Relaxed point defects in RbPrS2 (R-3m)

Each is one defect in a periodic cell, named by the atoms that it adds and removes. Nearby atoms may have rearranged, and its site needn't be the most stable one. Unless it was free, the lattice is the bulk crystal's, which may come from another functional.

P in place of one S atom (PPr12Rb12S23, charge +1), relaxed in r2SCAN+rVV10:
48
Lattice="-8.4589 2.4419 -7.6393 -2.1147 -8.5466 -7.6393 -10.5737 1.2209 7.6393" pbc="T T T"
Rb -10.591 -6.083 -15.225
Pr -10.57 -3.753 -11.555
P -10.576 -6.615 -10.456
S -12.644 -2.527 -9.947
S -8.498 -2.505 -9.921
S -6.161 -6.039 -9.834
Rb -12.675 -4.938 -7.656
Rb -8.446 -4.923 -7.65
Rb -14.83 -1.287 -7.67
Rb -10.619 -1.215 -7.674
Rb -16.962 -4.843 -7.629
S -8.483 -7.315 -5.372
S -4.346 -7.306 -5.381
S -18.934 -3.679 -5.355
S -14.793 -3.71 -5.368
S -10.52 -3.599 -5.374
S -6.409 -3.571 -5.359
S -12.833 -0.055 -5.436
S -8.457 0.591 -4.644
Pr -6.385 -6.036 -3.853
Pr -14.676 -6.128 -3.827
Pr -10.558 -6.075 -3.842
Pr -12.71 -2.464 -3.838
Pr -4.19 -2.502 -3.823
Pr -16.886 -2.425 -3.822
Pr -14.933 1.242 -3.836
Pr -5.877 1.235 -3.775
Pr -11.04 1.264 -3.789
Pr -8.469 -2.38 -3.715
S -12.657 -4.893 -2.283
S -8.481 -4.808 -2.294
S -6.235 -1.267 -2.289
S -14.803 -1.179 -2.295
S -10.675 -1.229 -2.302
S -2.097 -1.235 -2.279
S -16.972 2.464 -2.28
S -12.865 2.556 -2.22
Rb -10.581 -3.67 -0.004
Rb -14.757 -3.598 0.027
Rb -8.446 -0.082 -0.043
Rb -16.901 0.028 -0.024
Rb -12.649 -0.032 -0.011
Rb -4.241 -0.006 -0.006
S -14.664 1.13 2.22
S -12.661 -2.501 2.27
S -8.491 -2.455 2.276
S -10.52 1.195 2.27
Pr -10.599 -1.261 3.827

P in place of one S atom (PPr12Rb12S23, charge +3), loosely relaxed in r2SCAN+rVV10:
48
Lattice="-8.4589 2.4419 -7.6393 -2.1147 -8.5466 -7.6393 -10.5737 1.2209 7.6393" pbc="T T T"
S -12.376 -5.252 -12.643
Pr -10.367 -3.413 -11.511
P -11.011 -6.428 -11.436
S -6.282 -6.076 -9.861
S -12.592 -2.503 -9.945
S -8.405 -2.41 -9.858
Rb -12.712 -4.866 -7.618
Rb -16.973 -4.838 -7.611
Rb -8.381 -4.841 -7.574
Rb -10.572 -1.162 -7.605
S -12.896 -0.116 -5.488
S -8.378 -7.294 -5.362
S -14.819 -3.718 -5.355
S -10.511 -3.609 -5.363
S -6.335 -3.658 -5.294
S -18.918 -3.594 -5.33
S -8.574 0.389 -5.06
Pr -10.549 -6.086 -3.863
Pr -12.745 -2.575 -3.857
Pr -14.963 1.244 -3.854
Pr -6 1.265 -3.888
Pr -14.721 -6.128 -3.791
Pr -16.843 -2.399 -3.798
Pr -6.378 -6.069 -3.723
Pr -8.445 -2.454 -3.739
Pr -4.22 -2.443 -3.742
Pr -11.287 0.846 -3.578
S -12.655 -4.912 -2.28
S -8.44 -4.864 -2.293
S -14.725 -1.17 -2.297
S -6.335 -1.105 -2.303
S -16.939 2.486 -2.281
S -10.602 -1.385 -2.188
S -2.102 -1.211 -2.247
S -12.874 2.51 -2.165
Rb -12.619 -7.281 -0.022
Rb -10.563 -3.715 0.021
Rb -6.42 -3.7 -0.035
Rb -14.751 -3.614 -0.004
Rb -16.858 0.035 0.005
Rb -8.45 -0.019 0.011
Rb -4.173 -0.02 0.035
Rb -12.685 -0.012 0.057
S -12.685 -2.39 2.277
S -8.522 -2.424 2.285
S -14.729 1.183 2.268
S -10.534 1.24 2.267
Pr -10.563 -1.144 3.851

P in place of one S atom (PPr12Rb12S23, charge +2, atomic moments summing to 0.5 μB), loosely relaxed in r2SCAN+rVV10:
48
Lattice="-8.4589 2.4419 -7.6393 -2.1147 -8.5466 -7.6393 -10.5737 1.2209 7.6393" pbc="T T T"
Pr -10.566 -3.613 -11.568
S -12.64 -2.515 -9.932
S -8.505 -2.49 -9.917
S -6.169 -6.053 -9.844
Rb -10.615 -1.211 -7.659
Rb -2.131 -8.504 -7.602
Rb -12.717 -4.907 -7.625
Rb -8.413 -4.894 -7.622
Rb -16.968 -4.835 -7.624
S -12.881 -0.083 -5.468
S -8.467 -7.318 -5.362
S -14.811 -3.702 -5.356
S -10.518 -3.599 -5.356
S -4.289 -7.333 -5.321
S -18.985 -3.694 -5.299
S -6.395 -3.579 -5.339
S -8.461 0.559 -4.718
Pr -11.123 1.222 -3.853
Pr -14.645 -6.121 -3.819
Pr -10.562 -6.083 -3.846
Pr -6.374 -6.045 -3.839
Pr -12.725 -2.473 -3.833
Pr -4.21 -2.485 -3.793
Pr -16.883 -2.416 -3.807
Pr -14.953 1.23 -3.828
Pr -5.803 1.205 -3.841
Pr -8.462 -2.429 -3.71
P -8.465 1.794 -2.964
S -12.644 -4.879 -2.273
S -8.483 -4.823 -2.292
S -14.803 -1.189 -2.285
S -10.642 -1.184 -2.325
S -6.265 -1.198 -2.288
S -2.104 -1.225 -2.273
S -16.964 2.47 -2.266
S -12.863 2.538 -2.225
Rb -10.579 -3.662 -0.003
Rb -6.397 -3.726 -0.039
Rb -14.765 -3.609 0.029
Rb -8.443 -0.075 0.004
Rb -16.89 0.019 -0.019
Rb -12.631 -0.043 -0.03
Rb -4.224 0.006 0.002
S -14.614 1.102 2.197
S -12.671 -2.481 2.288
S -8.51 -2.455 2.28
S -10.516 1.194 2.263
Pr -10.58 -1.225 3.852
